Relaxed surfaces of Y5Cu4Sb3 (P-3m1)

Miller indices refer to the conventional cell with roughly a = 4.3 Å, c = 17.6 Å. A slab's termination, or an adsorbate's site, needn't be the most stable one. Unless it was free, the lattice is the bulk crystal's, which may come from another functional.

A (01-14) slab (16 Cu, 12 Sb and 20 Y atoms), relaxed in r2SCAN:
48
Lattice="4.3471 0 0 0 23.1475 0 0 0 25.1334" pbc="T T F"
Sb 0 22.974 7.841
Cu 0 4.172 8.025
Y 2.174 1.957 8.076
Sb 2.174 9.215 8.086
Cu 2.174 13.556 8.118
Sb 0 18.598 8.141
Y 0 11.373 8.298
Y 2.174 20.788 8.283
Y 0 7.125 8.739
Cu 2.174 4.9 8.779
Y 2.174 16.55 8.828
Cu 0 14.288 8.883
Cu 2.174 6.46 10.675
Y 0 4.298 10.809
Cu 0 15.856 10.766
Y 2.174 13.634 10.853
Sb 2.174 2.145 11.041
Y 0 23.111 11.038
Y 2.174 9.293 11.3
Sb 0 11.446 11.292
Y 0 18.747 11.35
Sb 2.174 20.919 11.289
Cu 0 7.175 11.681
Cu 2.174 16.539 11.763
Cu 0 9.058 13.37
Cu 2.174 18.422 13.453
Sb 0 4.677 13.844
Y 2.174 6.849 13.784
Sb 2.174 14.15 13.841
Y 0 16.303 13.833
Sb 0 0.304 14.092
Y 2.174 2.486 14.095
Y 0 11.962 14.28
Y 2.174 21.299 14.324
Cu 2.174 9.741 14.367
Cu 0 19.136 14.458
Y 0 9.047 16.305
Cu 2.174 11.309 16.25
Y 2.174 18.472 16.394
Cu 0 20.697 16.354
Y 2.174 14.224 16.835
Y 0 4.809 16.851
Sb 2.174 6.999 16.993
Cu 0 12.041 17.016
Sb 0 16.382 17.048
Y 0 0.493 17.057
Cu 2.174 21.424 17.108
Sb 2.174 2.622 17.293

A (01-13) slab (16 Cu, 12 Sb and 20 Y atoms), relaxed in r2SCAN with the first 20 atoms held:
48
Lattice="4.3471 0 0 -2.1736 20.8948 0 0 0 26.8424" pbc="T T F"
Sb 0 11.465 11.004
Y 2.174 13.644 11.096
Cu 0 15.818 11.19
Cu 2.174 16.385 12.318
Y 0 18.578 12.4
Sb 2.174 20.735 12.506
Y 2.174 2.035 12.588
Sb 0 4.23 12.669
Y 2.174 6.387 12.775
Cu 0 8.58 12.858
Cu 2.174 9.147 13.985
Y 0 11.321 14.079
Sb 2.174 13.5 14.171
Y 0 15.679 14.263
Cu 2.174 17.853 14.358
Cu 0 18.42 15.485
Y 2.174 20.613 15.568
Sb 2.174 1.875 15.673
Y 0 4.07 15.755
Sb 2.174 6.265 15.836
Sb 2.174 9.609 7.632
Cu 2.174 5.159 7.909
Y 0 7.497 8.088
Y 0 11.722 8.051
Cu 2.174 13.856 8.308
Sb 0 18.788 9.138
Cu 0 14.465 9.16
Sb 2.174 2.188 9.273
Y 2.174 16.695 9.39
Y 0 0.028 9.508
Y 0 4.257 9.675
Cu 2.174 6.519 9.812
Cu 0 7.082 10.878
Y 2.174 9.29 10.89
Y 0 8.42 15.979
Cu 2.174 10.631 15.974
Cu 0 11.192 17.043
Y 2.174 13.403 17.162
Y 2.174 17.6 17.291
Cu 0 19.809 17.513
Sb 0 15.481 17.613
Cu 2.174 20.437 18.363
Y 2.174 1.725 18.62
Y 2.174 6.005 18.822
Y 2.174 10.218 18.797
Cu 0 12.588 18.928
Sb 0 3.81 19.002
Sb 0 8.147 19.239

A (01-12) slab (12 Cu, 9 Sb and 15 Y atoms), relaxed in r2SCAN:
36
Lattice="4.3471 0 0 0 19.124 0 0 0 24.9219" pbc="T T F"
Cu 0 11.195 7.923
Sb 0 15.569 8.292
Cu 0 3.64 8.429
Y 2.174 13.449 8.479
Sb 0 8.088 8.695
Y 2.174 5.939 8.9
Y 2.174 17.619 9.009
Sb 0 0.674 9.223
Y 2.174 10.064 9.502
Y 2.174 2.611 10.04
Cu 0 12.199 10.064
Cu 0 4.782 10.504
Cu 2.174 12.593 11.185
Y 0 14.835 11.45
Cu 2.174 5.217 11.631
Y 0 7.405 11.9
Sb 2.174 16.985 11.931
Y 0 0 12.461
Sb 2.174 9.562 12.461
Sb 2.174 2.139 12.991
Y 0 11.719 13.022
Cu 2.174 13.907 13.291
Y 0 4.289 13.472
Cu 2.174 6.531 13.737
Cu 0 14.342 14.418
Cu 0 6.925 14.858
Y 2.174 16.513 14.882
Y 2.174 9.06 15.42
Sb 0 18.45 15.698
Y 2.174 1.505 15.913
Y 2.174 13.185 16.022
Sb 0 11.036 16.227
Y 2.174 5.675 16.443
Cu 0 15.484 16.493
Sb 0 3.555 16.629
Cu 0 7.929 16.998

A (01-11) slab (12 Cu, 9 Sb and 15 Y atoms), relaxed in r2SCAN with the first 15 atoms held:
36
Lattice="4.3471 0 0 -2.1736 17.978 0 0 0 28.1847" pbc="T T F"
Cu 2.174 6.03 11.917
Y 0 11.39 12.053
Sb 2.174 16.741 12.19
Cu 2.174 13.391 12.908
Y 2.174 0.788 13.04
Cu 0 6.163 13.172
Sb 0 2.814 13.89
Y 2.174 8.165 14.027
Cu 0 13.525 14.162
Y 2.174 4.795 14.749
Sb 0 10.172 14.881
Y 2.174 15.548 15.013
Cu 0 6.818 15.599
Y 2.174 12.178 15.734
Sb 0 17.529 15.872
Y 2.175 14.117 8.182
Sb 0.001 16.183 8.265
Cu 0 12.638 9.431
Y 0.001 0.043 9.476
Sb 2.174 2.101 10.096
Cu 2.174 12.62 10.542
Y 0 7.586 10.8
Sb 2.174 9.683 10.801
Y 0 3.969 11.122
Y 0 14.792 11.265
Cu 0 14.249 16.522
Y 0 1.593 16.611
Cu 2.173 6.97 16.748
Cu 2.173 14.229 17.628
Sb 2.174 3.469 17.716
Y 0 8.969 17.66
Y 0 5.537 18.185
Sb 2.173 10.78 18.866
Y -0.001 12.86 18.944
Cu 2.173 7.639 19.09
Cu 0 7.594 20.125
